Relaxed structures from a DFT study of these cases:
- the reaction HfCp(NMe2)3 → C11H22HfN3* + H* (by C-H scission; HfCp(NMe2)3 = (cyclopentadienyl)tris(dimethylamido)hafnium) at a full inhibitor layer of butanethiol (bound by BuSH → C4H9S* + ½ H2; 5.7 per nm²), less one molecule per cell, on bare Ru(0001)
- (cyclopentadienyl)tris(dimethylamido)hafnium adsorbed on a full inhibitor layer of butanethiol (bound by BuSH → C4H9S* + ½ H2; 5.7 per nm²), less one molecule per cell, on bare Ru(0001)
- the reaction HfCp(NMe2)3 → Hf(C5H5)(NMe2)2* + NMe2* (HfCp(NMe2)3 = (cyclopentadienyl)tris(dimethylamido)hafnium) at a full inhibitor layer of butanethiol (bound by BuSH → C4H9S* + ½ H2; 5.7 per nm²), less one molecule per cell, on bare Ru(0001)
- the reaction [C4H9S]* + HfCp(NMe2)3 → NMe2* + [C4H9S]Hf(C5H5)(NMe2)2 (HfCp(NMe2)3 = (cyclopentadienyl)tris(dimethylamido)hafnium) at a full inhibitor layer of butanethiol (bound by BuSH → C4H9S* + ½ H2; 5.7 per nm²), less one molecule per cell, on bare Ru(0001)
- the reaction HfCp(NMe2)3 → C11H22HfN3* + H* (by C-H scission; HfCp(NMe2)3 = (cyclopentadienyl)tris(dimethylamido)hafnium) at a full inhibitor layer of butanethiol (bound by BuSH → C4H9S* + ½ H2; 5.7 per nm²) on bare Ru(0001)
- (cyclopentadienyl)tris(dimethylamido)hafnium adsorbed on a full inhibitor layer of butanethiol (bound by BuSH → C4H9S* + ½ H2; 5.7 per nm²) on bare Ru(0001)
- the reaction [C4H9S]* + HfCp(NMe2)3 → NMe2* + [C4H9S]Hf(C5H5)(NMe2)2 (HfCp(NMe2)3 = (cyclopentadienyl)tris(dimethylamido)hafnium) at a full inhibitor layer of butanethiol (bound by BuSH → C4H9S* + ½ H2; 5.7 per nm²) on bare Ru(0001)
- the reaction HfCp(NMe2)3 → Hf(C5H5)(NMe2)2* + NMe2* (HfCp(NMe2)3 = (cyclopentadienyl)tris(dimethylamido)hafnium) at a full inhibitor layer of butanethiol (bound by BuSH → C4H9S* + ½ H2; 5.7 per nm²) on bare Ru(0001)

They can include metastable forms and reference structures, such as a clean host or a free molecule. Learned potentials proposed many of the starting structures, and made any amorphous part.

A slab (C47H104HfN3Ru100S9), relaxed in r2SCAN+rVV10 with the first 50 atoms held:
264
Lattice="13.485 0 0 -6.7425 11.6784 0 0 0 35" pbc="T T F"
Ru 0 1.557 6
Ru 2.697 1.557 6
Ru 5.394 1.557 6
Ru 8.091 1.557 6
Ru 10.788 1.557 6
Ru -1.349 3.893 6
Ru 1.348 3.893 6
Ru 4.045 3.893 6
Ru 6.742 3.893 6
Ru 9.439 3.893 6
Ru -2.697 6.229 6
Ru 0 6.229 6
Ru 2.697 6.229 6
Ru 5.394 6.229 6
Ru 8.091 6.229 6
Ru -4.046 8.564 6
Ru -1.349 8.564 6
Ru 1.348 8.564 6
Ru 4.045 8.564 6
Ru 6.742 8.564 6
Ru -5.394 10.9 6
Ru -2.697 10.9 6
Ru 0 10.9 6
Ru 2.697 10.9 6
Ru 5.394 10.9 6
Ru 1.348 0.779 8.126
Ru 4.045 0.779 8.126
Ru 6.742 0.779 8.126
Ru 9.439 0.779 8.126
Ru 12.136 0.779 8.126
Ru 0 3.114 8.126
Ru 2.697 3.114 8.126
Ru 5.394 3.114 8.126
Ru 8.091 3.114 8.126
Ru 10.788 3.114 8.126
Ru -1.349 5.45 8.126
Ru 1.348 5.45 8.126
Ru 4.045 5.45 8.126
Ru 6.742 5.45 8.126
Ru 9.439 5.45 8.126
Ru -2.697 7.786 8.126
Ru 0 7.786 8.126
Ru 2.697 7.786 8.126
Ru 5.394 7.786 8.126
Ru 8.091 7.786 8.126
Ru -4.046 10.121 8.126
Ru -1.349 10.121 8.126
Ru 1.348 10.121 8.126
Ru 4.045 10.121 8.126
Ru 6.742 10.121 8.126
Ru 5.388 1.555 10.237
Ru 8.088 1.552 10.24
Ru 10.784 1.558 10.239
Ru -1.357 3.895 10.247
Ru 6.735 3.899 10.244
Ru -2.701 6.235 10.232
Ru -0.009 6.223 10.233
Ru 8.09 6.23 10.242
Ru -4.05 8.569 10.24
Ru -1.347 8.557 10.244
Ru 1.354 8.554 10.247
Ru 4.053 8.565 10.234
Ru -2.707 10.902 10.239
Ru 0.004 10.905 10.245
Ru 2.702 10.9 10.232
Ru 0.01 1.554 10.259
Ru 2.69 1.568 10.252
Ru 1.357 3.882 10.251
Ru 4.041 3.892 10.255
Ru 9.446 3.896 10.251
Ru 2.697 6.23 10.257
Ru 5.399 6.241 10.253
Ru 6.737 8.571 10.269
Ru -5.391 10.904 10.266
Ru 5.399 10.9 10.257
Ru 1.353 0.784 12.346
Ru 4.057 0.775 12.294
Ru 6.771 0.773 12.316
Ru 9.435 0.77 12.294
Ru 12.128 0.78 12.315
Ru -0.006 3.137 12.319
Ru 5.398 3.095 12.312
Ru 10.776 3.113 12.317
Ru 8.072 3.152 12.294
Ru -1.336 5.437 12.304
Ru 4.046 5.422 12.314
Ru 9.411 5.436 12.322
Ru 1.334 5.478 12.295
Ru 6.754 5.464 12.281
Ru -2.68 7.747 12.311
Ru 0.007 7.794 12.319
Ru 2.702 7.77 12.32
Ru 8.089 7.777 12.319
Ru -4.018 10.12 12.328
Ru -1.338 10.117 12.3
Ru 1.344 10.13 12.312
Ru 4.044 10.116 12.313
Ru 6.749 10.174 12.35
Ru 2.687 3.146 12.355
Ru 5.428 7.77 12.35
S -4.029 8.49 14.028
S 4.019 8.569 14.017
S 0.016 9.322 14.042
S 5.367 1.502 14.056
S 10.659 1.57 14.069
S -0.167 4.609 14.124
S 3.588 4.3 14.297
S 8.506 4.397 14.257
S -5.876 11.318 14.321
H 6.209 4.626 15.057
H 7.056 6.184 15.091
H 2.06 6 15.216
H 8.647 1.386 15.346
H -0.074 1.633 15.32
H -2.223 4.253 15.289
C 7.152 5.117 15.315
H 3.483 1.669 15.475
C -0.054 0.586 15.63
C 9.694 1.252 15.628
C -1.216 4.484 15.637
C 2.835 5.345 15.623
H 12.403 0.22 15.661
C 4.478 1.253 15.657
H 4.379 0.168 15.762
H 9.871 0.191 15.824
C -4.557 8.209 15.773
H 7.86 8.442 15.768
C 3.803 8.85 15.825
H 3.685 5.959 15.94
H -1.603 6.572 15.874
H 9.062 7.135 15.931
C 0.135 9.132 15.865
H 3.161 9.731 15.894
H 0.954 8.431 16.04
H 5.708 9.803 15.951
H -0.352 11.193 16.072
H -0.828 3.632 16.204
H 3.26 7.987 16.214
H -0.799 8.652 16.163
H 1.332 10.844 16.359
H 1.377 4.041 16.509
C -1.162 5.754 16.457
H 5.707 8.131 16.468
C 5.135 9.063 16.515
C 0.32 10.475 16.547
H 9.863 3.158 16.579
H -0.116 6.027 16.636
H -3.932 10.097 16.567
H 5.176 2.989 16.688
C 5.161 1.903 16.84
C 10.086 2.113 16.806
C 2.339 4.493 16.776
C 7.528 4.87 16.766
H -2.753 8.809 16.779
C -3.824 9.035 16.808
H 1.685 0.757 16.878
H 6.208 1.583 16.899
H 3.032 3.66 16.935
H 8.55 5.225 16.944
C 0.655 0.391 16.961
H 11.164 2.048 16.977
H 7.544 3.791 16.958
H -6.01 10.996 17.177
H 6.569 6.626 17.526
H 5.564 5.192 17.59
H -2.965 5.594 17.627
C 6.589 5.554 17.747
C -1.882 5.593 17.796
H 8.263 1.77 17.899
H -0.108 2.163 17.914
H 1.633 6.192 17.911
H 3.375 1.798 18.025
C 4.958 9.508 17.967
C 0.047 10.424 18.049
H 4.305 10.39 17.985
C -0.044 1.089 18.124
C 4.438 1.557 18.138
C 9.344 1.695 18.072
C 2.217 5.278 18.081
H 12.408 0.728 18.196
H -1.649 4.608 18.218
C -4.379 8.75 18.204
H 8.021 8.916 18.19
H -0.978 10.073 18.209
H 4.486 0.475 18.294
H 9.541 0.635 18.276
H 3.216 5.616 18.384
H -4.242 7.687 18.435
H -1.643 7.669 18.374
H 5.923 9.849 18.36
H 0.085 11.444 18.448
H 3.47 8.005 18.471
H 1.018 8.519 18.453
H 2.043 9.928 18.727
C -1.505 6.673 18.8
C 1.022 9.549 18.82
H 0.58 4.137 18.925
C 4.392 8.425 18.875
H 5.103 7.603 18.993
H 9.522 3.596 19.092
H -0.455 6.584 19.089
H -3.864 10.666 19.069
H 4.886 3.369 19.238
C 1.588 4.459 19.198
C 7.007 5.345 19.195
C 9.735 2.54 19.276
C -3.746 9.604 19.294
H 1.697 1.207 19.418
C 4.995 2.286 19.35
H 2.179 3.561 19.399
H 7.115 4.284 19.427
H 7.968 5.828 19.398
H -2.677 9.401 19.385
C 0.659 0.868 19.457
H 6.061 2.074 19.482
H 10.805 2.45 19.483
H -2.108 6.614 19.709
H -6.067 11.485 19.719
H 6.269 5.76 19.884
H 4.161 8.81 19.871
H 0.776 9.516 19.884
H 1.518 5.024 20.13
H 9.196 2.236 20.177
H 3.599 11.431 20.184
H 0.162 1.407 20.267
H 4.481 1.992 20.269
H -4.2 9.414 20.268
H 2.219 7.262 20.636
H 6.759 9.237 20.578
H 5.246 10.986 20.634
H 4.066 5.599 20.877
C 4.303 11.362 21.027
H 11.211 0.713 21.384
C 6.8 9.03 21.637
H 6.77 6.81 21.682
C 2.296 7.42 21.724
H 1.764 11.031 21.674
H 1.964 8.44 21.928
C 4.04 5.83 21.955
N 3.779 10.512 22.073
H 1.584 6.733 22.208
N 3.651 7.198 22.202
C 6.799 7.743 22.22
H 3.324 5.127 22.408
H 5.023 5.612 22.373
C 2.49 11.029 22.503
H 6.848 11.056 22.563
C 6.847 9.983 22.682
H 9.318 0.392 22.853
Hf 4.601 8.844 22.955
H 2.078 10.432 23.318
C 6.84 7.895 23.624
C 6.87 9.282 23.911
H 6.836 7.097 24.353
N 3.695 8.931 24.777
H 2.809 7.039 24.853
H 6.9 9.725 24.896
H 4.422 10.89 25.04
C 2.955 7.913 25.488
C 3.89 10.111 25.596
H 1.966 8.283 25.799
H 2.929 10.541 25.915
H 3.477 7.591 26.403
H 4.468 9.894 26.508

A slab (C47H104HfN3Ru100S9), relaxed in r2SCAN+rVV10 with the first 50 atoms held:
264
Lattice="13.485 0 0 -6.7425 11.6784 0 0 0 35" pbc="T T F"
Ru 0 1.557 6
Ru 2.697 1.557 6
Ru 5.394 1.557 6
Ru 8.091 1.557 6
Ru 10.788 1.557 6
Ru -1.349 3.893 6
Ru 1.348 3.893 6
Ru 4.045 3.893 6
Ru 6.742 3.893 6
Ru 9.439 3.893 6
Ru -2.697 6.229 6
Ru 0 6.229 6
Ru 2.697 6.229 6
Ru 5.394 6.229 6
Ru 8.091 6.229 6
Ru -4.046 8.564 6
Ru -1.349 8.564 6
Ru 1.348 8.564 6
Ru 4.045 8.564 6
Ru 6.742 8.564 6
Ru -5.394 10.9 6
Ru -2.697 10.9 6
Ru 0 10.9 6
Ru 2.697 10.9 6
Ru 5.394 10.9 6
Ru 1.348 0.779 8.126
Ru 4.045 0.779 8.126
Ru 6.742 0.779 8.126
Ru 9.439 0.779 8.126
Ru 12.136 0.779 8.126
Ru 0 3.114 8.126
Ru 2.697 3.114 8.126
Ru 5.394 3.114 8.126
Ru 8.091 3.114 8.126
Ru 10.788 3.114 8.126
Ru -1.349 5.45 8.126
Ru 1.348 5.45 8.126
Ru 4.045 5.45 8.126
Ru 6.742 5.45 8.126
Ru 9.439 5.45 8.126
Ru -2.697 7.786 8.126
Ru 0 7.786 8.126
Ru 2.697 7.786 8.126
Ru 5.394 7.786 8.126
Ru 8.091 7.786 8.126
Ru -4.046 10.121 8.126
Ru -1.349 10.121 8.126
Ru 1.348 10.121 8.126
Ru 4.045 10.121 8.126
Ru 6.742 10.121 8.126
Ru 5.388 1.555 10.237
Ru 8.087 1.551 10.239
Ru 10.784 1.559 10.239
Ru -1.357 3.894 10.247
Ru 6.735 3.899 10.244
Ru -2.701 6.235 10.232
Ru -0.009 6.223 10.232
Ru 8.089 6.23 10.242
Ru -4.051 8.569 10.24
Ru -1.348 8.557 10.243
Ru 1.353 8.555 10.247
Ru 4.051 8.564 10.235
Ru -2.708 10.902 10.239
Ru 0.003 10.904 10.245
Ru 2.702 10.9 10.232
Ru 0.01 1.554 10.258
Ru 2.69 1.568 10.25
Ru 1.356 3.884 10.25
Ru 4.041 3.893 10.255
Ru 9.444 3.895 10.251
Ru 2.698 6.23 10.258
Ru 5.4 6.241 10.253
Ru 6.736 8.571 10.269
Ru -5.392 10.903 10.265
Ru 5.398 10.9 10.258
Ru 1.354 0.784 12.343
Ru 4.054 0.775 12.293
Ru 6.771 0.773 12.315
Ru 9.434 0.77 12.293
Ru 12.127 0.78 12.315
Ru -0.007 3.136 12.317
Ru 5.398 3.095 12.311
Ru 10.776 3.113 12.317
Ru 8.073 3.151 12.296
Ru -1.337 5.438 12.303
Ru 4.048 5.422 12.314
Ru 9.411 5.434 12.323
Ru 1.333 5.478 12.295
Ru 6.751 5.465 12.28
Ru -2.681 7.746 12.31
Ru 0.005 7.795 12.317
Ru 2.7 7.77 12.322
Ru 8.085 7.775 12.318
Ru -4.02 10.12 12.328
Ru -1.341 10.117 12.3
Ru 1.342 10.13 12.311
Ru 4.043 10.115 12.314
Ru 2.685 3.147 12.352
Ru 5.426 7.771 12.351
Ru 6.747 10.176 12.351
S 5.367 1.5 14.048
S -4.033 8.489 14.021
S 4.021 8.569 14.021
S 0.016 9.32 14.04
S 10.659 1.565 14.068
S -0.167 4.609 14.123
S 3.595 4.292 14.293
S 8.524 4.389 14.262
S -5.87 11.33 14.323
H 6.234 4.629 15.078
H 7.085 6.184 15.092
H 2.07 5.999 15.194
H -0.073 1.664 15.279
H -2.218 4.23 15.294
C 7.18 5.119 15.325
H 8.661 1.374 15.364
H 3.522 1.714 15.506
C -0.034 0.628 15.62
C 9.711 1.24 15.637
C -1.214 4.481 15.638
C 2.849 5.352 15.605
H 12.428 0.25 15.679
C 4.513 1.283 15.669
H 4.399 0.202 15.79
H 9.891 0.177 15.823
C -4.525 8.24 15.779
H 7.889 8.455 15.789
C 3.837 8.86 15.835
H 3.699 5.975 15.906
H -1.649 6.562 15.862
C 0.174 9.111 15.856
H 3.181 9.731 15.91
H 5.727 9.846 15.906
H 9.114 7.173 15.964
H 1.022 8.437 16.003
H -0.409 11.138 16.13
H -0.81 3.643 16.212
H 3.317 7.992 16.244
H -0.735 8.593 16.171
H 1.306 10.875 16.303
C -1.179 5.76 16.446
H 5.767 8.18 16.435
H 1.41 4.046 16.521
C 5.18 9.102 16.491
H -3.917 10.159 16.501
C 0.329 10.451 16.549
H 9.859 3.134 16.615
H -0.137 6.06 16.604
H 5.241 3.021 16.676
H -2.712 8.9 16.731
C 5.234 1.936 16.829
C 10.112 2.091 16.819
C 2.362 4.526 16.78
C 7.569 4.889 16.777
C -3.786 9.107 16.775
C 0.693 0.481 16.947
H 1.707 0.886 16.851
H 6.283 1.618 16.852
H 8.601 5.228 16.932
H 11.194 2.049 16.962
H 3.071 3.713 16.974
H 7.569 3.813 16.99
H -5.93 11.095 17.18
H 6.657 6.68 17.504
H 5.628 5.268 17.636
H -2.956 5.556 17.65
C -1.871 5.596 17.799
C 6.662 5.615 17.758
H 1.607 6.251 17.829
H 8.326 1.684 17.949
H -0.133 2.239 17.876
C 5.04 9.554 17.946
C 2.214 5.364 18.047
H 4.359 10.414 17.983
C -0.031 1.171 18.1
C 9.412 1.634 18.097
H 3.486 1.804 18.07
C 0.154 10.365 18.063
H 12.435 0.775 18.172
C 4.557 1.587 18.151
H -1.597 4.627 18.233
C -4.309 8.863 18.19
H 8.09 9.023 18.196
H 4.633 0.507 18.313
H 9.641 0.577 18.282
H 3.202 5.742 18.335
H -1.706 7.689 18.34
H 6.007 9.933 18.296
H -0.85 9.988 18.28
H 1.161 8.464 18.381
H -4.162 7.808 18.453
H 3.624 8.01 18.532
H 0.197 11.377 18.48
H 2.2 9.876 18.566
C 1.193 9.493 18.748
C -1.516 6.707 18.777
H 0.621 4.191 18.932
C 4.553 8.459 18.885
H -0.457 6.665 19.041
H 5.293 7.66 18.963
H -3.794 10.81 18.978
H 9.582 3.525 19.141
H 5 3.415 19.226
C 1.602 4.59 19.205
C 7.112 5.445 19.203
C -3.654 9.757 19.232
C 5.137 2.336 19.341
C 9.807 2.468 19.308
H 8.105 5.882 19.35
H -2.58 9.57 19.291
C 0.669 0.992 19.439
H 1.69 1.379 19.41
H 6.211 2.149 19.438
H 10.88 2.386 19.503
H 2.236 3.744 19.485
H 7.173 4.39 19.478
H -2.094 6.638 19.702
H -6.009 11.614 19.71
H 1.04 9.458 19.829
H 6.423 5.931 19.898
H 4.37 8.839 19.892
H 1.474 5.216 20.089
H 0.139 1.514 20.24
H 9.278 2.148 20.208
H -4.072 9.591 20.226
H 4.661 2.035 20.277
H 6.809 9.476 20.401
H 3.363 11.011 20.511
H 3.832 6.006 20.711
H 5.105 11.093 20.796
H 2.969 7.423 21.331
C 4.135 11.088 21.293
C 7.112 9.319 21.425
H 7.57 7.142 21.46
C 3.5 6.517 21.629
H 10.738 0.389 21.778
H 5.704 5.069 22.027
C 7.514 8.084 21.982
H 1.929 9.814 22.014
H 2.785 5.846 22.128
N 4.027 10.003 22.242
H 6.913 11.344 22.338
C 7.167 10.301 22.446
N 4.614 6.831 22.496
C 2.681 9.97 22.801
C 5.311 5.625 22.894
Hf 5.315 8.653 23.08
H 2.431 10.912 23.312
H 4.647 4.941 23.442
C 7.793 8.296 23.352
H 2.576 9.16 23.528
H 6.153 5.853 23.554
C 7.586 9.668 23.635
H 8.115 7.547 24.062
H -5.773 10.139 24.599
N 4.788 8.666 25.059
H 4.09 6.697 25.223
H 5.312 10.695 25.262
C 4.262 7.575 25.847
C 4.977 9.85 25.87
H 3.303 7.846 26.316
H 4.038 10.154 26.356
H 4.944 7.287 26.662
H 5.72 9.696 26.67

A slab (C36H81Ru100S9), relaxed in r2SCAN+rVV10 with the first 50 atoms held:
226
Lattice="13.485 0 0 -6.7425 11.6784 0 0 0 27.5" pbc="T T F"
Ru 0 1.557 6
Ru 2.697 1.557 6
Ru 5.394 1.557 6
Ru 8.091 1.557 6
Ru 10.788 1.557 6
Ru -1.349 3.893 6
Ru 1.348 3.893 6
Ru 4.045 3.893 6
Ru 6.742 3.893 6
Ru 9.439 3.893 6
Ru -2.697 6.229 6
Ru 0 6.229 6
Ru 2.697 6.229 6
Ru 5.394 6.229 6
Ru 8.091 6.229 6
Ru -4.046 8.564 6
Ru -1.349 8.564 6
Ru 1.348 8.564 6
Ru 4.045 8.564 6
Ru 6.742 8.564 6
Ru -5.394 10.9 6
Ru -2.697 10.9 6
Ru 0 10.9 6
Ru 2.697 10.9 6
Ru 5.394 10.9 6
Ru 1.348 0.779 8.126
Ru 4.045 0.779 8.126
Ru 6.742 0.779 8.126
Ru 9.439 0.779 8.126
Ru 12.136 0.779 8.126
Ru 0 3.114 8.126
Ru 2.697 3.114 8.126
Ru 5.394 3.114 8.126
Ru 8.091 3.114 8.126
Ru 10.788 3.114 8.126
Ru -1.349 5.45 8.126
Ru 1.348 5.45 8.126
Ru 4.045 5.45 8.126
Ru 6.742 5.45 8.126
Ru 9.439 5.45 8.126
Ru -2.697 7.786 8.126
Ru 0 7.786 8.126
Ru 2.697 7.786 8.126
Ru 5.394 7.786 8.126
Ru 8.091 7.786 8.126
Ru -4.046 10.121 8.126
Ru -1.349 10.121 8.126
Ru 1.348 10.121 8.126
Ru 4.045 10.121 8.126
Ru 6.742 10.121 8.126
Ru 5.387 1.556 10.235
Ru 8.087 1.552 10.239
Ru 10.783 1.559 10.237
Ru -1.358 3.894 10.247
Ru 1.358 3.882 10.249
Ru 6.735 3.9 10.243
Ru 9.446 3.896 10.25
Ru -2.701 6.235 10.231
Ru -0.009 6.223 10.231
Ru 8.091 6.23 10.242
Ru -4.051 8.57 10.238
Ru -1.346 8.557 10.242
Ru 1.355 8.555 10.248
Ru 4.053 8.565 10.235
Ru -2.707 10.902 10.238
Ru 0.005 10.905 10.245
Ru 2.702 10.9 10.232
Ru 0.01 1.554 10.258
Ru 2.69 1.569 10.251
Ru 4.041 3.893 10.254
Ru 2.697 6.231 10.257
Ru 5.4 6.242 10.252
Ru 6.736 8.572 10.27
Ru -5.391 10.904 10.265
Ru 5.399 10.899 10.256
Ru 1.354 0.785 12.344
Ru 4.053 0.773 12.293
Ru 6.772 0.775 12.314
Ru 9.433 0.769 12.292
Ru 12.127 0.781 12.313
Ru -0.005 3.138 12.317
Ru 5.399 3.097 12.311
Ru 10.777 3.113 12.317
Ru 8.073 3.153 12.295
Ru -1.338 5.438 12.303
Ru 4.049 5.421 12.312
Ru 9.412 5.433 12.324
Ru 1.333 5.478 12.293
Ru 6.75 5.466 12.281
Ru -2.679 7.746 12.307
Ru 0.008 7.794 12.317
Ru 2.702 7.77 12.323
Ru 8.088 7.775 12.319
Ru -4.018 10.122 12.326
Ru -1.338 10.117 12.298
Ru 1.344 10.131 12.312
Ru 4.045 10.114 12.314
Ru 2.687 3.147 12.354
Ru 5.427 7.771 12.352
Ru 6.75 10.177 12.352
S 5.364 1.503 14.044
S -4.024 8.49 14.017
S 4.022 8.57 14.026
S 0.015 9.319 14.04
S 10.66 1.565 14.066
S -0.166 4.609 14.12
S 3.594 4.301 14.294
S 8.517 4.392 14.261
S -5.868 11.328 14.325
H 6.235 4.64 15.101
H 7.092 6.192 15.106
H 2.059 6.004 15.192
H -0.108 1.655 15.261
H -2.206 4.214 15.302
C 7.185 5.127 15.338
H 8.654 1.365 15.353
H 3.523 1.768 15.498
C -0.04 0.626 15.617
C 9.703 1.233 15.63
C -1.2 4.462 15.64
C 2.852 5.373 15.601
H 12.434 0.223 15.697
C 4.497 1.299 15.659
H 4.343 0.221 15.768
H 9.886 0.172 15.82
C -4.507 8.213 15.771
H 7.9 8.391 15.782
C 3.849 8.876 15.842
H 3.699 6.011 15.88
H -1.653 6.534 15.901
H 9.168 7.151 15.949
C 0.16 9.09 15.857
H 3.213 9.762 15.912
H 5.775 9.793 15.88
H 1.041 8.462 16.005
H -0.791 3.618 16.201
H -0.724 8.522 16.153
H -0.571 11.057 16.185
H 3.31 8.023 16.259
H 1.167 10.932 16.296
C -1.162 5.731 16.464
H 5.753 8.147 16.473
C 5.201 9.092 16.493
H -3.952 10.147 16.502
H 9.845 3.132 16.597
H 1.438 4.073 16.569
H -0.12 6.041 16.607
C 0.235 10.428 16.567
H 5.279 3 16.686
H 1.713 0.937 16.822
H 6.279 1.564 16.839
C 5.24 1.914 16.824
C 10.101 2.091 16.809
C 2.395 4.56 16.797
C 7.592 4.894 16.786
H -2.726 8.913 16.764
C -3.806 9.098 16.78
C 0.707 0.518 16.938
H 8.631 5.219 16.923
H 11.183 2.054 16.952
H 3.112 3.752 16.985
H 7.582 3.818 16.998
H -5.897 11.139 17.19
H 6.728 6.696 17.548
H 5.674 5.302 17.684
H -2.907 5.435 17.692
C -1.825 5.541 17.827
C 6.717 5.629 17.791
H 8.316 1.7 17.947
H -0.096 2.289 17.864
H 1.64 6.281 17.851
C 5.084 9.608 17.929
H 4.407 10.472 17.936
H 12.445 0.84 18.147
C -0.015 1.218 18.087
C 4.558 1.569 18.144
C 9.402 1.642 18.09
H 3.497 1.835 18.075
C 2.278 5.413 18.057
H 8.027 8.983 18.141
C 0.118 10.314 18.086
C -4.371 8.836 18.175
H 4.588 0.484 18.286
H 9.625 0.584 18.275
H -1.487 4.594 18.265
H 3.268 5.818 18.297
H -0.843 9.852 18.335
H 6.056 9.993 18.252
H -1.808 7.641 18.355
H -4.221 7.78 18.431
H 1.279 8.497 18.364
H 2.214 9.983 18.495
H 0.092 11.323 18.511
H 3.667 8.106 18.622
C 1.25 9.527 18.727
C -1.526 6.681 18.79
C 4.609 8.561 18.928
H 0.736 4.253 19.047
H -0.458 6.725 19.019
H 5.346 7.761 19.023
H -3.898 10.778 19.003
H 9.591 3.532 19.133
H 5.096 3.358 19.237
C 7.194 5.431 19.223
C 5.18 2.273 19.34
C 9.811 2.474 19.298
C 1.735 4.645 19.253
H 8.208 5.821 19.347
C -3.772 9.723 19.256
C 0.664 1.024 19.435
H 1.702 1.366 19.411
H 6.244 2.032 19.429
H -2.704 9.536 19.377
H 10.885 2.387 19.483
H 2.378 3.795 19.492
H 7.216 4.372 19.489
H -2.066 6.57 19.733
H -6.07 11.646 19.717
H 1.15 9.489 19.814
H 6.551 5.942 19.944
H 4.458 8.996 19.918
H 1.67 5.275 20.143
H 0.151 1.577 20.224
H 9.287 2.159 20.202
H -4.249 9.551 20.223
H 4.694 1.986 20.276
